Relaxed crystal structures

Ag4IBr3 (Pm-3m), relaxed in r2SCAN+rVV10:
{"group": "Pm-3m", "cell": {"a": 5.826}, "sites": [["I", "1a", 0, 0, 0], ["Br", "3c", 0, 0.5, 0.5], ["Ag", "3d", 0.5, 0, 0], ["Ag", "1b", 0.5, 0.5, 0.5]]}

KAg3Br4 (Pm-3m), relaxed in r2SCAN+rVV10:
{"group": "Pm-3m", "cell": {"a": 5.913}, "sites": [["K", "1a", 0, 0, 0], ["Ag", "3c", 0, 0.5, 0.5], ["Br", "3d", 0.5, 0, 0], ["Br", "1b", 0.5, 0.5, 0.5]]}

AgCuBr2 (I-42d), relaxed in r2SCAN+rVV10:
{"group": "I-42d", "cell": {"a": 6.055, "c": 11.129}, "sites": [["Ag", "4a", 0, 0, 0], ["Cu", "4b", 0, 0, 0.5], ["Br", "8d", 0.2866, 0.25, 0.125]]}

Ag2ZnBr4 (Fd-3m), relaxed in r2SCAN+rVV10:
{"group": "Fd-3m", "origin": 2, "cell": {"a": 11.335}, "sites": [["Zn", "8a", 0.125, 0.125, 0.125], ["Ag", "16d", 0.5, 0.5, 0.5], ["Br", "32e", 0.2486, 0.2486, 0.2486]]}

Ag2BeBr4 (Fd-3m), relaxed in r2SCAN+rVV10:
{"group": "Fd-3m", "origin": 2, "cell": {"a": 11.019}, "sites": [["Be", "8a", 0.125, 0.125, 0.125], ["Ag", "16d", 0.5, 0.5, 0.5], ["Br", "32e", 0.2409, 0.2409, 0.2409]]}

Ag2ZnBr4 (Fd-3m), relaxed in PBEsol:
{"group": "Fd-3m", "origin": 2, "cell": {"a": 11.258}, "sites": [["Zn", "8a", 0.125, 0.125, 0.125], ["Ag", "16d", 0.5, 0.5, 0.5], ["Br", "32e", 0.2497, 0.2497, 0.2497]]}

Ag2ZnIBr3 (R-3m), relaxed in r2SCAN+rVV10:
{"group": "R-3m", "cell": {"a": 8.131, "c": 20.172}, "sites": [["Zn", "6c", 0, 0, 0.1195], ["I", "6c", 0, 0, 0.2511], ["Ag", "3b", 0, 0, 0.5], ["Ag", "9e", 0.5, 0, 0], ["Br", "18h", 0.1646, -0.1646, 0.0849]]}

Ag2CdBr4 (Imma), relaxed in r2SCAN:
{"group": "Imma", "cell": {"a": 8.16, "b": 8.374, "c": 11.742}, "sites": [["Ag", "4e", 0, 0.25, 0.1428], ["Cd", "4b", 0, 0, 0.5], ["Ag", "4d", 0.25, 0.25, 0.75], ["Br", "8h", 0, -0.0163, 0.2672], ["Br", "8i", 0.2645, 0.25, 0.0001]]}

Ag2MgBr4 (Fd-3m), relaxed in PBEsol:
{"group": "Fd-3m", "origin": 2, "cell": {"a": 11.421}, "sites": [["Mg", "8a", 0.125, 0.125, 0.125], ["Ag", "16d", 0.5, 0.5, 0.5], ["Br", "32e", 0.2529, 0.2529, 0.2529]]}

Ag3IBr2 (Immm), relaxed in r2SCAN:
{"group": "Immm", "cell": {"a": 4.19, "b": 12.481, "c": 5.899}, "sites": [["I", "2a", 0, 0, 0], ["Br", "4g", 0, 0.3325, 0], ["Ag", "2c", 0.5, 0.5, 0], ["Ag", "4h", 0, 0.3249, 0.5]]}

Ag2MgBr4 (Fd-3m), relaxed in r2SCAN+rVV10:
{"group": "Fd-3m", "origin": 2, "cell": {"a": 11.486}, "sites": [["Mg", "8a", 0.125, 0.125, 0.125], ["Ag", "16d", 0.5, 0.5, 0.5], ["Br", "32e", 0.2513, 0.2513, 0.2513]]}
